Relaxed structures: Rb2CrH5

In Rb2CrH5, one Cr atom in 4 was replaced by Co, Ni or Cd. All runs used one cell of 32 atoms, in which the atoms and the lattice relaxed.

Rb2CrH5 (P4/mmm), spin-polarized, not the ground state, relaxed in PBEsol (our DFT code):
{"group": "P4/mmm", "cell": {"a": 6.215, "c": 3.618}, "sites": [["Cr", "1a", 0, 0, 0], ["H", "1b", 0, 0, 0.5], ["H", "4j", 0.1965, 0.1965, 0], ["Rb", "2e", 0, 0.5, 0.5]]}

Rb2CrH5 (P4/mmm), spin-polarized, not the ground state, relaxed in vdW-DF2 (VASP):
{"group": "P4/mmm", "cell": {"a": 6.355, "c": 3.718}, "sites": [["Cr", "1a", 0, 0, 0], ["H", "1b", 0, 0, 0.5], ["H", "4j", 0.1963, 0.1963, 0], ["Rb", "2e", 0, 0.5, 0.5]]}

Rb2CrH5 (P4/mmm), spin-polarized, not the ground state, relaxed in r2SCAN+rVV10 (our DFT code):
{"group": "P4/mmm", "cell": {"a": 6.232, "c": 3.644}, "sites": [["Cr", "1a", 0, 0, 0], ["H", "1b", 0, 0, 0.5], ["H", "4j", 0.1971, 0.1971, 0], ["Rb", "2e", 0, 0.5, 0.5]]}

Rb2CrH5 (P4/mmm), spin-polarized, not the ground state, relaxed in LDA (CP2K):
{"group": "P4/mmm", "cell": {"a": 6.067, "c": 3.549}, "sites": [["Cr", "1a", 0, 0, 0], ["H", "1b", 0, 0, 0.5], ["H", "4j", 0.1976, 0.1976, 0], ["Rb", "2e", 0, 0.5, 0.5]]}

Co substituting for Cr in Rb2CrH5 (P4/mmm), 1 in 4, spin-polarized, not the ground state, relaxed in HSE06 (our DFT code):
{"group": "I4/mmm", "cell": {"a": 8.842, "c": 14.467}, "sites": [["Co", "2a", 0, 0, 0], ["Cr", "2b", 0, 0, 0.5], ["Cr", "4e", 0, 0, 0.2467], ["H", "4e", 0, 0, 0.1149], ["H", "4e", 0, 0, 0.3732], ["H", "8i", 0, 0.1766, 0], ["H", "8j", 0, 0.1966, 0.5], ["H", "16n", 0, 0.1963, 0.2486], ["Rb", "16m", 0.2473, 0.2473, 0.1239]]}

Co substituting for Cr in Rb2CrH5 (P4/mmm), 1 in 4, spin-polarized, not the ground state, relaxed in PBEsol (our DFT code):
{"group": "I4/mmm", "cell": {"a": 8.743, "c": 14.217}, "sites": [["Co", "2a", 0, 0, 0], ["Cr", "2b", 0, 0, 0.5], ["Cr", "4e", 0, 0, 0.2458], ["H", "4e", 0, 0, 0.1138], ["H", "4e", 0, 0, 0.3726], ["H", "8i", 0, 0.1774, 0], ["H", "8j", 0, 0.1976, 0.5], ["H", "16n", 0, 0.1973, 0.2492], ["Rb", "16m", 0.2478, 0.2478, 0.124]]}

Co substituting for Cr in Rb2CrH5 (P4/mmm), 1 in 4, spin-polarized, not the ground state, relaxed in r2SCAN (our DFT code):
{"group": "I4/mmm", "cell": {"a": 8.839, "c": 14.396}, "sites": [["Co", "2a", 0, 0, 0], ["Cr", "2b", 0, 0, 0.5], ["Cr", "4e", 0, 0, 0.2465], ["H", "4e", 0, 0, 0.1143], ["H", "4e", 0, 0, 0.3729], ["H", "8i", 0, 0.1762, 0], ["H", "8j", 0, 0.1967, 0.5], ["H", "16n", 0, 0.1963, 0.2488], ["Rb", "16m", 0.2474, 0.2474, 0.1238]]}

Co substituting for Cr in Rb2CrH5 (P4/mmm), 1 in 4, spin-polarized, not the ground state, relaxed in vdW-DF2 (VASP):
{"group": "I4/mmm", "cell": {"a": 8.94, "c": 14.669}, "sites": [["Co", "2a", 0, 0, 0], ["Cr", "2b", 0, 0, 0.5], ["Cr", "4e", 0, 0, 0.2475], ["H", "4e", 0, 0, 0.1159], ["H", "4e", 0, 0, 0.3736], ["H", "8i", 0, 0.1796, 0], ["H", "8j", 0, 0.1975, 0.5], ["H", "16n", 0, 0.1972, 0.2489], ["Rb", "16m", 0.2476, 0.2476, 0.124]]}

Co substituting for Cr in Rb2CrH5 (P4/mmm), 1 in 4, spin-polarized, not the ground state, relaxed in r2SCAN+rVV10 (our DFT code):
{"group": "I4/mmm", "cell": {"a": 8.763, "c": 14.326}, "sites": [["Co", "2a", 0, 0, 0], ["Cr", "2b", 0, 0, 0.5], ["Cr", "4e", 0, 0, 0.2465], ["H", "4e", 0, 0, 0.1144], ["H", "4e", 0, 0, 0.373], ["H", "8i", 0, 0.1778, 0], ["H", "8j", 0, 0.1983, 0.5], ["H", "16n", 0, 0.198, 0.2489], ["Rb", "16m", 0.2475, 0.2475, 0.1238]]}

Co substituting for Cr in Rb2CrH5 (P4/mmm), 1 in 4, spin-polarized, not the ground state, relaxed in LDA (CP2K):
{"group": "I4/mmm", "cell": {"a": 8.552, "c": 13.935}, "sites": [["Co", "2a", 0, 0, 0], ["Cr", "2b", 0, 0, 0.5], ["Cr", "4e", 0, 0, 0.2454], ["H", "4e", 0, 0, 0.114], ["H", "4e", 0, 0, 0.3725], ["H", "8i", 0, 0.1785, 0], ["H", "8j", 0, 0.1984, 0.5], ["H", "16n", 0, 0.1982, 0.2495], ["Rb", "16m", 0.2481, 0.2481, 0.1241]]}

Ni substituting for Cr in Rb2CrH5 (P4/mmm), 1 in 4, spin-polarized, not the ground state, relaxed in HSE06 (our DFT code):
{"group": "I4/mmm", "cell": {"a": 8.782, "c": 14.828}, "sites": [["Cr", "2b", 0, 0, 0.5], ["Cr", "4e", 0, 0, 0.2493], ["H", "4e", 0, 0, 0.1265], ["H", "4e", 0, 0, 0.3767], ["H", "8i", 0, 0.1739, 0], ["H", "8j", 0, 0.1989, 0.5], ["H", "16n", 0, 0.1988, 0.2496], ["Ni", "2a", 0, 0, 0], ["Rb", "16m", 0.2492, 0.2492, 0.126]]}

Ni substituting for Cr in Rb2CrH5 (P4/mmm), 1 in 4, spin-polarized, not the ground state, relaxed in PBEsol (our DFT code):
{"group": "I4/mmm", "cell": {"a": 8.695, "c": 14.52}, "sites": [["Cr", "2b", 0, 0, 0.5], ["Cr", "4e", 0, 0, 0.2464], ["H", "4e", 0, 0, 0.1133], ["H", "4e", 0, 0, 0.3745], ["H", "8i", 0, 0.1744, 0], ["H", "8j", 0, 0.1999, 0.5], ["H", "16n", 0, 0.1999, 0.2468], ["Ni", "2a", 0, 0, 0], ["Rb", "16m", 0.2486, 0.2486, 0.3741]]}

Ni substituting for Cr in Rb2CrH5 (P4/mmm), 1 in 4, spin-polarized, not the ground state, relaxed in r2SCAN (our DFT code):
{"group": "I4/mmm", "cell": {"a": 8.789, "c": 14.662}, "sites": [["Cr", "2b", 0, 0, 0.5], ["Cr", "4e", 0, 0, 0.2468], ["H", "4e", 0, 0, 0.1171], ["H", "4e", 0, 0, 0.3754], ["H", "8i", 0, 0.1728, 0], ["H", "8j", 0, 0.1989, 0.5], ["H", "16n", 0, 0.1989, 0.2474], ["Ni", "2a", 0, 0, 0], ["Rb", "16m", 0.2497, 0.2497, 0.3743]]}

Ni substituting for Cr in Rb2CrH5 (P4/mmm), 1 in 4, spin-polarized, not the ground state, relaxed in vdW-DF2 (VASP):
{"group": "I4/mmm", "cell": {"a": 8.882, "c": 14.953}, "sites": [["Cr", "2b", 0, 0, 0.5], ["Cr", "4e", 0, 0, 0.2479], ["H", "4e", 0, 0, 0.1215], ["H", "4e", 0, 0, 0.3762], ["H", "8i", 0, 0.1759, 0], ["H", "8j", 0, 0.2, 0.5], ["H", "16n", 0, 0.1996, 0.2482], ["Ni", "2a", 0, 0, 0], ["Rb", "16m", 0.25, 0.25, 0.3743]]}

Ni substituting for Cr in Rb2CrH5 (P4/mmm), 1 in 4, spin-polarized, not the ground state, relaxed in r2SCAN+rVV10 (our DFT code):
{"group": "I4/mmm", "cell": {"a": 8.712, "c": 14.598}, "sites": [["Cr", "2b", 0, 0, 0.5], ["Cr", "4e", 0, 0, 0.2471], ["H", "4e", 0, 0, 0.1179], ["H", "4e", 0, 0, 0.3755], ["H", "8i", 0, 0.1746, 0], ["H", "8j", 0, 0.2006, 0.5], ["H", "16n", 0, 0.2005, 0.2478], ["Ni", "2a", 0, 0, 0], ["Rb", "16m", 0.2499, 0.2499, 0.1256]]}

Ni substituting for Cr in Rb2CrH5 (P4/mmm), 1 in 4, spin-polarized, not the ground state, relaxed in LDA (CP2K):
{"group": "I4/mmm", "cell": {"a": 8.503, "c": 14.251}, "sites": [["Cr", "2b", 0, 0, 0.5], ["Cr", "4e", 0, 0, 0.247], ["H", "4e", 0, 0, 0.1133], ["H", "4e", 0, 0, 0.3745], ["H", "8i", 0, 0.176, 0], ["H", "8j", 0, 0.2008, 0.5], ["H", "16n", 0, 0.2008, 0.2474], ["Ni", "2a", 0, 0, 0], ["Rb", "16m", 0.249, 0.249, 0.3743]]}

Cd substituting for Cr in Rb2CrH5 (P4/mmm), 1 in 4, spin-polarized, not the ground state, relaxed in HSE06 (our DFT code):
{"group": "I4/mmm", "cell": {"a": 8.821, "c": 15.434}, "sites": [["Cd", "2a", 0, 0, 0], ["Cr", "2b", 0, 0, 0.5], ["Cr", "4e", 0, 0, 0.2583], ["H", "4e", 0, 0, 0.1468], ["H", "4e", 0, 0, 0.381], ["H", "8i", 0, 0.206, 0], ["H", "8j", 0, 0.198, 0.5], ["H", "16n", 0, 0.198, 0.2559], ["Rb", "16m", 0.2488, 0.2488, 0.3717]]}

Cd substituting for Cr in Rb2CrH5 (P4/mmm), 1 in 4, spin-polarized, not the ground state, relaxed in PBEsol (our DFT code):
{"group": "I4/mmm", "cell": {"a": 8.699, "c": 15.153}, "sites": [["Cd", "2a", 0, 0, 0], ["Cr", "2b", 0, 0, 0.5], ["Cr", "4e", 0, 0, 0.2581], ["H", "4e", 0, 0, 0.1452], ["H", "4e", 0, 0, 0.3809], ["H", "8i", 0, 0.2081, 0], ["H", "8j", 0, 0.1994, 0.5], ["H", "16n", 0, 0.1992, 0.2538], ["Rb", "16m", 0.2488, 0.2488, 0.3721]]}

Cd substituting for Cr in Rb2CrH5 (P4/mmm), 1 in 4, spin-polarized, not the ground state, relaxed in r2SCAN (our DFT code):
{"group": "I4/mmm", "cell": {"a": 8.798, "c": 15.36}, "sites": [["Cd", "2a", 0, 0, 0], ["Cr", "2b", 0, 0, 0.5], ["Cr", "4e", 0, 0, 0.2578], ["H", "4e", 0, 0, 0.1459], ["H", "4e", 0, 0, 0.3808], ["H", "8i", 0, 0.2063, 0], ["H", "8j", 0, 0.1985, 0.5], ["H", "16n", 0, 0.1984, 0.2551], ["Rb", "16m", 0.2491, 0.2491, 0.3719]]}

Cd substituting for Cr in Rb2CrH5 (P4/mmm), 1 in 4, spin-polarized, not the ground state, relaxed in vdW-DF2 (VASP):
{"group": "I4/mmm", "cell": {"a": 8.896, "c": 15.628}, "sites": [["Cd", "2a", 0, 0, 0], ["Cr", "2b", 0, 0, 0.5], ["Cr", "4e", 0, 0, 0.2581], ["H", "4e", 0, 0, 0.1476], ["H", "4e", 0, 0, 0.3813], ["H", "8i", 0, 0.2106, 0], ["H", "8j", 0, 0.1994, 0.5], ["H", "16n", 0, 0.1993, 0.2558], ["Rb", "16m", 0.249, 0.249, 0.372]]}

Cd substituting for Cr in Rb2CrH5 (P4/mmm), 1 in 4, spin-polarized, not the ground state, relaxed in r2SCAN+rVV10 (our DFT code):
{"group": "I4/mmm", "cell": {"a": 8.711, "c": 15.276}, "sites": [["Cd", "2a", 0, 0, 0], ["Cr", "2b", 0, 0, 0.5], ["Cr", "4e", 0, 0, 0.2576], ["H", "4e", 0, 0, 0.1451], ["H", "4e", 0, 0, 0.3806], ["H", "8i", 0, 0.2084, 0], ["H", "8j", 0, 0.2004, 0.5], ["H", "16n", 0, 0.2003, 0.2549], ["Rb", "16m", 0.2494, 0.2494, 0.372]]}

Cd substituting for Cr in Rb2CrH5 (P4/mmm), 1 in 4, spin-polarized, not the ground state, relaxed in LDA (CP2K):
{"group": "I4/mmm", "cell": {"a": 8.484, "c": 14.921}, "sites": [["Cd", "2a", 0, 0, 0], ["Cr", "2b", 0, 0, 0.5], ["Cr", "4e", 0, 0, 0.259], ["H", "4e", 0, 0, 0.1453], ["H", "4e", 0, 0, 0.3811], ["H", "8i", 0, 0.2115, 0], ["H", "8j", 0, 0.2008, 0.5], ["H", "16n", 0, 0.2004, 0.2538], ["Rb", "16m", 0.249, 0.249, 0.3718]]}
